Relaxed structures from a DFT study of LiTaO3 (R3c); LiNbO3-type structure, in shear on (11-20) along [1-100]

They can include metastable forms, forms that only their symmetry keeps from distorting, and reference structures, such as a clean host or a free molecule. Many lattices were held, and may come from another functional.

The crystal (2 Li, 6 O and 2 Ta atoms), relaxed in r2SCAN with its shear strain held at 1.4% and its other strains free:
10
Lattice="1.5181 -4.6024 2.5685 -2.9654 -4.5994 0 1.4462 -4.5964 -2.5685" pbc="T T T"
O 0.139 -5.497 -1.561
O -1.334 -7.799 -1
O 1.523 -7.803 -0.641
Ta 0.004 -13.741 -0.01
Li 0.002 -10.753 0.005
Ta -0.007 -6.842 -0.01
Li -0.002 -3.855 0.006
O -1.431 -5.497 0.643
O 1.287 -5.505 0.923
O -0.187 -7.797 1.645

The crystal (2 Li, 6 O and 2 Ta atoms), relaxed in r2SCAN with its shear strain held at 3.5% and its other strains free:
10
Lattice="1.5685 -4.608 2.5704 -2.9658 -4.6003 0 1.3887 -4.5925 -2.5704" pbc="T T T"
O 0.103 -5.493 -1.554
O -1.357 -7.8 -0.992
O 1.509 -7.81 -0.64
Li 0.003 -10.758 0.006
Ta -0.021 -6.844 -0.022
Li -0.01 -3.857 0.009
O -1.424 -5.491 0.644
O 1.307 -5.515 0.925
O -0.159 -7.791 1.648
Ta -1.387 -9.152 2.545

The crystal (2 Li, 6 O and 2 Ta atoms), relaxed in r2SCAN with its shear strain held at 7% and its other strains free:
10
Lattice="1.6432 -4.6147 2.5779 -2.9693 -4.6047 0 1.2837 -4.5946 -2.5779" pbc="T T T"
O 0.037 -5.496 -1.546
O -1.404 -7.807 -0.982
O 1.47 -7.827 -0.638
Li -0.005 -10.772 0.006
Ta -0.064 -6.854 -0.042
Li -0.026 -3.866 0.024
O -1.419 -5.485 0.65
O 1.332 -5.528 0.931
O -0.121 -7.782 1.655
Ta -1.313 -9.166 2.521

The crystal (2 Li, 6 O and 2 Ta atoms), relaxed in r2SCAN with its shear strain held at 10.5% and its other strains free:
10
Lattice="1.7103 -4.6175 2.5892 -2.9752 -4.6117 0 1.1711 -4.606 -2.5892" pbc="T T T"
O -0.035 -5.506 -1.542
O -1.46 -7.818 -0.973
O 1.416 -7.851 -0.639
Ta -0.12 -6.869 -0.06
Li -0.024 -10.795 0.004
Li -0.047 -3.882 0.041
O -1.417 -5.479 0.657
O 1.353 -5.537 0.94
O -0.095 -7.771 1.663
Ta -1.253 -9.179 2.499

The crystal (2 Li, 6 O and 2 Ta atoms), relaxed in r2SCAN with its shear strain held at 14% and its other strains free:
10
Lattice="1.7629 -4.6113 2.6068 -2.9917 -4.6252 0 1.0439 -4.6391 -2.6068" pbc="T T T"
O -0.122 -5.539 -1.549
O -1.542 -7.843 -0.962
O 1.335 -7.886 -0.64
Ta -0.207 -6.898 -0.079
Li -0.072 -10.827 0
Li -0.07 -3.924 0.075
O -1.427 -5.473 0.662
O 1.368 -5.535 0.949
O -0.09 -7.759 1.672
Ta -1.224 -9.188 2.478

The crystal (2 Li, 6 O and 2 Ta atoms), relaxed in r2SCAN with its shear strain held at 21% and its other strains free:
10
Lattice="1.814 -4.5677 2.6789 -3.1899 -4.6797 0 0.7355 -4.7917 -2.6789" pbc="T T T"
O -0.314 -5.796 -1.607
O -2.024 -8.016 -0.966
O 0.863 -8.187 -0.569
Ta -0.641 -7.095 -0.196
Li -0.301 -10.702 -0.148
Li 0.012 -4.227 0.289
O -1.539 -5.442 0.589
O 1.529 -5.402 1.033
O -0.461 -7.602 1.697
Ta -1.345 -9.14 2.557

The crystal (2 Li, 6 O and 2 Ta atoms), relaxed in r2SCAN with its shear strain held at 19.25% and its other strains free:
10
Lattice="1.8096 -4.5793 2.6468 -3.0769 -4.6586 0 0.8209 -4.7378 -2.6468" pbc="T T T"
O -0.29 -5.648 -1.573
O -1.771 -7.927 -0.948
O 1.111 -7.996 -0.638
Ta -0.431 -6.988 -0.125
Li -0.226 -10.853 -0.042
Li -0.102 -4.032 0.157
O -1.491 -5.476 0.66
O 1.404 -5.495 0.988
O -0.191 -7.72 1.688
Ta -1.264 -9.182 2.481

The crystal (2 Li, 6 O and 2 Ta atoms), relaxed in r2SCAN with its shear strain held at 18.37% and its other strains free:
10
Lattice="1.8048 -4.5858 2.6391 -3.0531 -4.6511 0 0.8613 -4.7165 -2.6391" pbc="T T T"
O -0.26 -5.62 -1.569
O -1.714 -7.903 -0.947
O 1.166 -7.968 -0.64
Ta -0.377 -6.963 -0.111
Li -0.192 -10.861 -0.022
Li -0.1 -3.999 0.128
O -1.474 -5.474 0.663
O 1.389 -5.51 0.976
O -0.156 -7.732 1.688
Ta -1.248 -9.188 2.472

The crystal (2 Li, 6 O and 2 Ta atoms), relaxed in r2SCAN with its shear strain held at 17.5% and its other strains free:
10
Lattice="1.8012 -4.5938 2.6309 -3.0334 -4.6427 0 0.9024 -4.6915 -2.6309" pbc="T T T"
O -0.227 -5.591 -1.56
O -1.665 -7.883 -0.95
O 1.211 -7.944 -0.641
Ta -0.329 -6.942 -0.102
Li -0.155 -10.847 -0.019
Li -0.094 -3.977 0.111
O -1.46 -5.472 0.667
O 1.383 -5.521 0.97
O -0.13 -7.74 1.684
Ta -1.231 -9.189 2.471

The crystal (2 Li, 6 O and 2 Ta atoms), relaxed in PBEsol with its shear strain held at 1.4% and its other strains free:
10
Lattice="1.5196 -4.5958 2.5714 -2.9688 -4.5921 0 1.4476 -4.5884 -2.5714" pbc="T T T"
O 0.144 -5.491 -1.558
O -1.331 -7.79 -1.004
O 1.525 -7.794 -0.636
Ta 0.003 -13.715 -0.01
Li 0.002 -10.731 0.003
Ta -0.007 -6.827 -0.009
Li -0.003 -3.842 0.004
O -1.432 -5.491 0.638
O 1.283 -5.501 0.927
O -0.193 -7.787 1.646

The crystal (2 Li, 6 O and 2 Ta atoms), relaxed in PBEsol with its shear strain held at 3.5% and its other strains free:
10
Lattice="1.5702 -4.6021 2.5731 -2.9683 -4.5932 0 1.3903 -4.5842 -2.5731" pbc="T T T"
O 0.109 -5.487 -1.552
O -1.354 -7.791 -0.997
O 1.511 -7.801 -0.634
Li 0.005 -10.734 0.005
Ta -0.021 -6.83 -0.022
Li -0.009 -3.844 0.009
O -1.425 -5.487 0.642
O 1.302 -5.512 0.928
O -0.162 -7.783 1.648
Ta -1.388 -9.135 2.547

The crystal (2 Li, 6 O and 2 Ta atoms), relaxed in PBEsol with its shear strain held at 7% and its other strains free:
10
Lattice="1.6467 -4.6104 2.5797 -2.9699 -4.5971 0 1.2867 -4.5839 -2.5797" pbc="T T T"
O 0.044 -5.486 -1.543
O -1.398 -7.797 -0.989
O 1.475 -7.817 -0.632
Li -0.002 -10.748 0.006
Ta -0.061 -6.839 -0.042
Li -0.024 -3.856 0.022
O -1.418 -5.48 0.648
O 1.327 -5.525 0.933
O -0.121 -7.773 1.654
Ta -1.31 -9.15 2.523

The crystal (2 Li, 6 O and 2 Ta atoms), relaxed in PBEsol with its shear strain held at 10.5% and its other strains free:
10
Lattice="1.7143 -4.6139 2.5906 -2.9741 -4.6042 0 1.1744 -4.5945 -2.5906" pbc="T T T"
O -0.027 -5.494 -1.539
O -1.451 -7.809 -0.982
O 1.426 -7.835 -0.631
Ta -0.116 -6.853 -0.06
Li -0.025 -10.774 0.005
Li -0.038 -3.88 0.042
O -1.417 -5.473 0.655
O 1.345 -5.531 0.939
O -0.089 -7.763 1.661
Ta -1.248 -9.162 2.5

The crystal (2 Li, 6 O and 2 Ta atoms), relaxed in PBEsol with its shear strain held at 14% and its other strains free:
10
Lattice="1.77 -4.6098 2.6057 -2.9868 -4.6166 0 1.0501 -4.6233 -2.6057" pbc="T T T"
O -0.112 -5.518 -1.542
O -1.527 -7.829 -0.974
O 1.353 -7.866 -0.633
Ta -0.194 -6.879 -0.077
Li -0.069 -10.811 0.002
Li -0.057 -3.916 0.07
O -1.426 -5.469 0.664
O 1.359 -5.532 0.948
O -0.075 -7.752 1.669
Ta -1.209 -9.174 2.479

The crystal (2 Li, 6 O and 2 Ta atoms), relaxed in PBEsol with its shear strain held at 21% and its other strains free:
10
Lattice="1.8631 -4.5381 2.7041 -3.1979 -4.6204 0 0.7832 -4.7026 -2.7041" pbc="T T T"
O -0.14 -5.841 -1.639
O -2.015 -7.938 -0.971
O 0.833 -8.247 -0.442
Li -0.197 -10.375 -0.21
Ta -0.616 -7.035 -0.202
Li 0.1 -4.182 0.344
O -1.474 -5.303 0.473
O 1.61 -5.338 1.034
O -0.587 -7.424 1.725
Ta -1.3 -9.047 2.591

The crystal (2 Li, 6 O and 2 Ta atoms), relaxed in PBEsol with its shear strain held at 19.25% and its other strains free:
10
Lattice="1.8184 -4.5788 2.6426 -3.0531 -4.6472 0 0.8284 -4.7155 -2.6426" pbc="T T T"
O -0.282 -5.619 -1.568
O -1.731 -7.9 -0.954
O 1.148 -7.963 -0.637
Ta -0.397 -6.955 -0.113
Li -0.192 -10.848 -0.022
Li -0.109 -3.995 0.136
O -1.479 -5.469 0.671
O 1.381 -5.506 0.977
O -0.142 -7.725 1.686
Ta -1.236 -9.174 2.467

The crystal (2 Li, 6 O and 2 Ta atoms), relaxed in PBEsol with its shear strain held at 17.5% and its other strains free:
10
Lattice="1.8116 -4.594 2.6274 -3.0174 -4.6329 0 0.9116 -4.6717 -2.6274" pbc="T T T"
O -0.215 -5.568 -1.555
O -1.637 -7.866 -0.961
O 1.24 -7.919 -0.636
Ta -0.306 -6.918 -0.098
Li -0.132 -10.83 -0.011
Li -0.083 -3.962 0.11
O -1.45 -5.466 0.671
O 1.373 -5.522 0.963
O -0.098 -7.735 1.679
Ta -1.204 -9.177 2.466

The crystal (2 Li, 6 O and 2 Ta atoms), relaxed in RPBE with its shear strain held at 1.4% and its other strains free:
10
Lattice="1.5503 -4.6808 2.6242 -3.0303 -4.6815 0 1.4768 -4.6822 -2.6242" pbc="T T T"
O 0.182 -5.594 -1.581
O -1.328 -7.936 -1.029
O 1.543 -7.941 -0.617
Li -0.001 -10.944 0.003
Ta -0.01 -6.978 -0.013
Li -0.002 -3.922 0.004
O -1.47 -5.588 0.618
O 1.291 -5.6 0.973
O -0.226 -7.927 1.656
Ta -1.473 -9.318 2.611

The crystal (2 Li, 6 O and 2 Ta atoms), relaxed in RPBE with its shear strain held at 3.5% and its other strains free:
10
Lattice="1.5956 -4.6794 2.6275 -3.0368 -4.6837 0 1.412 -4.688 -2.6275" pbc="T T T"
O 0.141 -5.597 -1.572
O -1.363 -7.942 -1.017
O 1.515 -7.955 -0.615
Li -0.013 -10.951 -0.001
Ta -0.039 -6.983 -0.03
Li -0.015 -3.926 0.007
O -1.467 -5.58 0.62
O 1.313 -5.609 0.979
O -0.213 -7.915 1.664
Ta -1.429 -9.321 2.592

The crystal (2 Li, 6 O and 2 Ta atoms), relaxed in RPBE with its shear strain held at 7% and its other strains free:
10
Lattice="1.6515 -4.6712 2.6403 -3.0637 -4.6906 0 1.2842 -4.71 -2.6403" pbc="T T T"
O 0.057 -5.616 -1.566
O -1.449 -7.96 -0.997
O 1.438 -7.983 -0.609
Ta -0.127 -6.999 -0.055
Li -0.083 -10.968 -0.011
Li -0.051 -3.942 0.021
O -1.479 -5.569 0.623
O 1.331 -5.614 0.991
O -0.217 -7.895 1.68
Ta -1.401 -9.322 2.562

The crystal (2 Li, 6 O and 2 Ta atoms), relaxed in RPBE with its shear strain held at 10.5% and its other strains free:
10
Lattice="1.6896 -4.6525 2.6609 -3.1086 -4.7033 0 1.1387 -4.7541 -2.6609" pbc="T T T"
O -0.04 -5.659 -1.568
O -1.57 -7.987 -0.974
O 1.327 -8.027 -0.602
Ta -0.249 -7.027 -0.079
Li -0.197 -11.004 -0.032
Li -0.105 -3.97 0.042
O -1.508 -5.559 0.626
O 1.341 -5.608 1.007
O -0.25 -7.873 1.701
Ta -1.415 -9.318 2.539

The crystal (2 Li, 6 O and 2 Ta atoms), relaxed in RPBE with its shear strain held at 14% and its other strains free:
10
Lattice="1.7006 -4.6192 2.6923 -3.1959 -4.7321 0 0.9659 -4.8449 -2.6923" pbc="T T T"
O -0.165 -5.749 -1.579
O -1.76 -8.046 -0.954
O 1.151 -8.111 -0.592
Li -0.388 -11.071 -0.064
Ta -0.433 -7.089 -0.107
Li -0.172 -4.021 0.073
O -1.577 -5.565 0.626
O 1.343 -5.586 1.034
O -0.35 -7.856 1.723
Ta -1.496 -9.316 2.532

The crystal (2 Li, 6 O and 2 Ta atoms), relaxed in RPBE with its shear strain held at 17.5% and its other strains free:
10
Lattice="1.7495 -4.6153 2.7344 -3.3236 -4.7635 0 0.8313 -4.9116 -2.7344" pbc="T T T"
O -0.194 -5.905 -1.591
O -2.03 -8.149 -0.986
O 0.869 -8.337 -0.522
Li -0.52 -10.942 -0.187
Ta -0.653 -7.221 -0.191
Li -0.012 -4.27 0.257
O -1.625 -5.516 0.539
O 1.478 -5.494 1.085
O -0.646 -7.728 1.721
Ta -1.541 -9.296 2.61

The crystal (2 Li, 6 O and 2 Ta atoms), relaxed in RPBE with its shear strain held at 12.25% and its other strains free:
10
Lattice="1.7001 -4.6384 2.675 -3.1456 -4.715 0 1.0573 -4.7915 -2.675" pbc="T T T"
O -0.097 -5.696 -1.572
O -1.654 -8.012 -0.964
O 1.25 -8.063 -0.598
Ta -0.33 -7.052 -0.092
Li -0.278 -11.03 -0.046
Li -0.135 -3.993 0.056
O -1.536 -5.56 0.627
O 1.344 -5.6 1.019
O -0.289 -7.863 1.712
Ta -1.444 -9.317 2.534

The crystal (2 Li, 6 O and 2 Ta atoms), relaxed in RPBE with its shear strain held at 13.05% and its other strains free:
10
Lattice="1.7035 -4.6313 2.6821 -3.1652 -4.722 0 1.0187 -4.8127 -2.6821" pbc="T T T"
O -0.125 -5.717 -1.575
O -1.697 -8.027 -0.959
O 1.208 -8.084 -0.595
Li -0.319 -11.041 -0.055
Ta -0.372 -7.069 -0.099
Li -0.146 -4.012 0.065
O -1.552 -5.561 0.626
O 1.347 -5.593 1.025
O -0.314 -7.857 1.716
Ta -1.461 -9.317 2.533
